Relaxed structures: P21/m ZrS3(001) on P4/nmm BaHI(001)

6 cells of ZrS3(001) on 5 of BaHI(001), with [010] along [120]; the film is strained by +2.5% and −3.4% in the plane and +1.1% along its normal. The learned potential PET-MAD placed the film on the substrate, for up to three pairs of terminations. DFT then relaxed up to 6 Å on each side of the interface, with the rest of the substrate held and the rest of the film rigid, and the same atoms of each slab alone.

The interface (30 Ba, 30 H, 30 I, 108 S and 36 Zr atoms), relaxed in r2SCAN+rVV10:
234
Lattice="4.7147 9.4294 0 -9.4294 4.7147 0 0 0 61.44" pbc="T T F"
I -7.072 4.715 6.73
I -2.358 4.715 6.73
I 2.357 4.715 6.73
I -2.358 9.429 6.73
I 2.357 9.429 6.73
Ba -4.715 2.358 8.141
Ba 0 2.358 8.141
Ba -4.715 7.073 8.141
Ba 0 7.073 8.141
Ba -4.715 11.787 8.141
H 0 -0.001 9.44
H -2.364 2.355 9.441
H -4.715 4.714 9.44
H 0 4.714 9.44
H -7.078 7.069 9.441
H -2.363 7.069 9.441
H 2.351 7.069 9.441
H -4.715 9.429 9.44
H 0 9.429 9.44
H -2.364 11.784 9.441
Ba -7.077 4.716 10.765
Ba -2.362 4.716 10.765
Ba 2.353 4.716 10.765
Ba -2.362 9.431 10.765
Ba 2.353 9.431 10.765
I -4.715 2.357 12.034
I 0 2.357 12.034
I -4.715 7.072 12.034
I 0 7.072 12.034
I -4.715 11.787 12.034
I -7.072 4.715 14.476
I -2.357 4.715 14.476
I 2.357 4.715 14.476
I -2.357 9.429 14.476
I 2.357 9.429 14.476
Ba -4.715 2.357 15.773
Ba 0 2.357 15.773
Ba -4.715 7.072 15.773
Ba 0 7.072 15.773
Ba -4.715 11.787 15.773
H 0 0 17.105
H -2.357 2.357 17.105
H -4.715 4.715 17.105
H 0 4.715 17.105
H -7.072 7.072 17.105
H -2.357 7.072 17.105
H 2.357 7.072 17.105
H -4.715 9.429 17.105
H 0 9.429 17.105
H -2.357 11.787 17.105
Ba -7.072 4.715 18.437
Ba -2.357 4.715 18.437
Ba 2.357 4.715 18.437
Ba -2.357 9.429 18.437
Ba 2.357 9.429 18.437
I -4.715 2.357 19.734
I 0 2.357 19.734
I -4.715 7.072 19.734
I 0 7.072 19.734
I -4.715 11.787 19.734
I -7.072 4.715 22.176
I -2.357 4.715 22.176
I 2.357 4.715 22.176
I -2.357 9.429 22.176
I 2.357 9.429 22.176
Ba 0 7.072 23.445
Ba -0.001 2.361 23.458
Ba -4.714 7.07 23.457
Ba -4.715 11.788 23.457
Ba 0.001 11.783 23.456
H -0.002 0.006 24.75
H -7.072 7.076 24.744
H -2.357 11.782 24.745
H -2.358 2.358 24.755
H -4.712 4.707 24.75
H -0.001 4.73 24.751
H -2.349 7.068 24.754
H 2.349 7.075 24.752
H -4.715 9.428 24.752
H 0 9.416 24.75
Ba -7.072 4.714 26.044
Ba -2.354 4.719 26.059
Ba 2.355 4.724 26.052
Ba -2.354 9.419 26.053
Ba 2.353 9.425 26.056
I 0.014 2.389 27.339
I -4.727 7.054 27.34
I -4.703 11.8 27.335
I -0.014 11.755 27.346
I 0.002 7.074 27.429
S -2.255 6.287 30.649
S 2.328 7.934 30.646
S -6.944 8.637 30.646
S -2.413 10.299 30.646
S -5.588 4.049 30.705
S -8.489 5.46 30.704
S -0.913 1.672 30.763
S -3.734 3.123 30.753
S 0.622 4.832 30.758
S -4.095 7.224 30.836
S -0.551 9.388 30.757
S -5.26 11.713 30.84
Zr 0.819 2.782 32.319
Zr -3.896 5.157 32.342
Zr 2.38 5.928 32.324
Zr -2.308 8.293 32.324
Zr 3.967 9.065 32.344
Zr -0.747 11.439 32.317
S -1.536 3.971 33.172
S -6.257 6.325 33.17
S 0.036 7.111 33.165
S -4.679 9.468 33.173
S 1.608 10.251 33.172
S -3.1 12.611 33.17
S 0.04 1.219 34.224
S -4.682 3.572 34.222
S 1.609 4.353 34.214
S -3.094 6.724 34.226
S 3.166 7.497 34.227
S -1.536 9.869 34.213
Zr -2.322 2.395 35.064
Zr -7.036 4.753 35.064
Zr -0.75 5.538 35.064
Zr -5.465 7.896 35.064
Zr 0.821 8.682 35.064
Zr -3.893 11.039 35.064
S -0.609 3.5 36.667
S -2.458 4.437 36.674
S -5.324 5.858 36.667
S 0.963 6.644 36.667
S -7.172 6.795 36.674
S -0.886 7.58 36.674
S -3.752 9.001 36.667
S 2.534 9.787 36.667
S -5.601 9.938 36.674
S 0.686 10.723 36.674
S -2.181 12.144 36.667
S -4.029 13.081 36.674
S -0.116 1.282 39.744
S -4.83 3.64 39.744
S 1.456 4.426 39.744
S -3.259 6.783 39.744
S 3.027 7.569 39.744
S -1.687 9.926 39.744
S -1.963 2.22 39.762
S -6.678 4.577 39.762
S -0.392 5.363 39.762
S -5.106 7.72 39.762
S 1.18 8.506 39.762
S -3.535 10.863 39.762
Zr -0.249 3.319 41.362
Zr -4.964 5.677 41.362
Zr 1.323 6.463 41.362
Zr -3.392 8.82 41.362
Zr 2.894 9.606 41.362
Zr -1.821 11.963 41.362
S -2.606 4.502 42.213
S -7.32 6.859 42.213
S -1.034 7.645 42.213
S -5.749 10.002 42.213
S 0.538 10.788 42.213
S -4.177 13.145 42.213
S -1.034 1.749 43.254
S -5.748 4.106 43.254
S 0.538 4.892 43.254
S -4.177 7.249 43.254
S 2.109 8.035 43.254
S -2.605 10.392 43.254
Zr -3.39 2.93 44.107
Zr -8.105 5.287 44.107
Zr -1.819 6.073 44.107
Zr -6.533 8.43 44.107
Zr -0.247 9.216 44.107
Zr -4.962 11.573 44.107
S 1.189 2.614 45.717
S -1.678 4.035 45.71
S -3.526 4.971 45.717
S 2.76 5.757 45.717
S -6.392 6.392 45.71
S -0.106 7.178 45.71
S -1.955 8.114 45.717
S 4.332 8.9 45.717
S -4.821 9.535 45.71
S 1.466 10.321 45.71
S -0.383 11.258 45.717
S -3.249 12.678 45.71
S -1.184 1.817 48.786
S -3.032 2.754 48.804
S -5.899 4.174 48.786
S 0.387 4.96 48.786
S -7.747 5.111 48.804
S -1.46 5.897 48.804
S -4.328 7.317 48.786
S 1.959 8.103 48.786
S -6.175 8.255 48.804
S 0.111 9.04 48.804
S -2.756 10.46 48.786
S -4.603 11.398 48.804
Zr -1.318 3.854 50.404
Zr -6.032 6.211 50.404
Zr 0.254 6.997 50.404
Zr -4.461 9.354 50.404
Zr 1.826 10.14 50.404
Zr -2.889 12.497 50.404
S 1.041 2.674 51.262
S -3.673 5.031 51.262
S 2.613 5.817 51.262
S -2.102 8.174 51.262
S 4.184 8.96 51.262
S -0.53 11.317 51.262
S -2.103 2.282 52.289
S -6.818 4.639 52.289
S -0.531 5.425 52.289
S -5.246 7.783 52.289
S 1.04 8.568 52.289
S -3.674 10.926 52.289
Zr 0.254 1.104 53.151
Zr -4.461 3.462 53.151
Zr 1.825 4.247 53.151
Zr -2.89 6.605 53.151
Zr 3.397 7.39 53.151
Zr -1.318 9.748 53.151
S 0.11 3.142 54.758
S -2.754 4.57 54.767
S -4.605 5.499 54.758
S 1.682 6.285 54.758
S -7.469 6.927 54.767
S -1.183 7.713 54.767
S -3.033 8.642 54.758
S 3.253 9.428 54.758
S -5.897 10.07 54.767
S 0.389 10.856 54.767
S -1.461 11.785 54.758
S -4.326 13.213 54.767

The strained slab of P21/m ZrS3(001) alone (108 S and 36 Zr atoms), relaxed in r2SCAN+rVV10:
144
Lattice="4.7147 9.4294 0 -9.4294 4.7147 0 0 0 38.4" pbc="T T F"
S -0.892 1.681 7.191
S -3.752 3.11 7.187
S -5.606 4.039 7.191
S 0.68 4.824 7.191
S -8.467 5.468 7.187
S -2.181 6.253 7.187
S -4.035 7.182 7.191
S 2.252 7.968 7.191
S -6.895 8.611 7.187
S -0.609 9.397 7.187
S -2.463 10.325 7.191
S -5.324 11.754 7.187
Zr 0.823 2.788 8.793
Zr -3.892 5.145 8.793
Zr 2.394 5.931 8.793
Zr -2.32 8.288 8.793
Zr 3.966 9.074 8.793
Zr -0.749 11.431 8.793
S -1.535 3.967 9.639
S -6.249 6.324 9.639
S 0.037 7.11 9.639
S -4.678 9.467 9.639
S 1.608 10.253 9.639
S -3.106 12.61 9.639
S 0.037 1.216 10.687
S -4.677 3.573 10.686
S 1.609 4.359 10.687
S -3.106 6.717 10.686
S 3.18 7.502 10.687
S -1.534 9.86 10.687
Zr -2.321 2.394 11.531
Zr -7.035 4.751 11.531
Zr -0.749 5.537 11.531
Zr -5.464 7.894 11.531
Zr 0.823 8.68 11.531
Zr -3.892 11.038 11.531
S -0.608 3.499 13.134
S -2.456 4.436 13.141
S -5.323 5.856 13.134
S 0.964 6.642 13.134
S -7.171 6.793 13.141
S -0.885 7.579 13.141
S -3.751 8.999 13.134
S 2.535 9.785 13.134
S -5.599 9.936 13.141
S 0.687 10.722 13.141
S -2.179 12.143 13.134
S -4.028 13.079 13.141
S -0.115 1.281 16.211
S -1.962 2.218 16.229
S -4.829 3.638 16.211
S 1.457 4.424 16.211
S -6.677 4.576 16.229
S -0.391 5.362 16.229
S -3.258 6.782 16.211
S 3.029 7.567 16.211
S -5.105 7.719 16.229
S 1.181 8.505 16.229
S -1.686 9.925 16.211
S -3.534 10.862 16.229
Zr -0.248 3.318 17.829
Zr -4.963 5.675 17.829
Zr 1.324 6.461 17.829
Zr -3.391 8.818 17.829
Zr 2.895 9.604 17.829
Zr -1.819 11.962 17.829
S -2.604 4.5 18.68
S -7.319 6.858 18.68
S -1.033 7.644 18.68
S -5.747 10.001 18.68
S 0.539 10.787 18.68
S -4.176 13.144 18.68
S -1.033 1.747 19.721
S -5.747 4.105 19.721
S 0.539 4.89 19.721
S -4.176 7.248 19.721
S 2.11 8.034 19.721
S -2.604 10.391 19.721
Zr -3.389 2.928 20.574
Zr -8.104 5.286 20.574
Zr -1.818 6.071 20.574
Zr -6.532 8.429 20.574
Zr -0.246 9.214 20.574
Zr -4.961 11.572 20.574
S 1.19 2.613 22.184
S -1.676 4.033 22.177
S -3.525 4.97 22.184
S 2.761 5.756 22.184
S -6.391 6.391 22.177
S -0.105 7.176 22.177
S -1.953 8.113 22.184
S 4.333 8.899 22.184
S -4.819 9.534 22.177
S 1.467 10.32 22.177
S -0.382 11.256 22.184
S -3.248 12.677 22.177
S -1.183 1.815 25.254
S -3.031 2.753 25.271
S -5.898 4.173 25.254
S 0.388 4.958 25.254
S -7.745 5.11 25.271
S -1.459 5.896 25.271
S -4.326 7.316 25.254
S 1.96 8.102 25.254
S -6.174 8.253 25.271
S 0.113 9.039 25.271
S -2.755 10.459 25.254
S -4.602 11.396 25.271
Zr -1.316 3.852 26.871
Zr -6.031 6.21 26.871
Zr 0.255 6.995 26.871
Zr -4.46 9.353 26.871
Zr 1.827 10.138 26.871
Zr -2.888 12.496 26.871
S 1.042 2.672 27.729
S -3.672 5.029 27.729
S 2.614 5.815 27.729
S -2.101 8.173 27.729
S 4.186 8.958 27.729
S -0.529 11.316 27.729
S -2.102 2.281 28.756
S -6.816 4.638 28.756
S -0.53 5.424 28.756
S -5.245 7.781 28.756
S 1.041 8.567 28.756
S -3.673 10.924 28.756
Zr 0.255 1.103 29.618
Zr -4.46 3.46 29.618
Zr 1.826 4.246 29.618
Zr -2.888 6.603 29.618
Zr 3.398 7.389 29.618
Zr -1.317 9.746 29.618
S 0.111 3.14 31.226
S -2.753 4.568 31.234
S -4.603 5.498 31.226
S 1.683 6.283 31.226
S -7.468 6.926 31.234
S -1.181 7.711 31.234
S -3.032 8.641 31.226
S 3.254 9.427 31.226
S -5.896 10.069 31.234
S 0.39 10.854 31.234
S -1.46 11.784 31.226
S -4.324 13.212 31.234
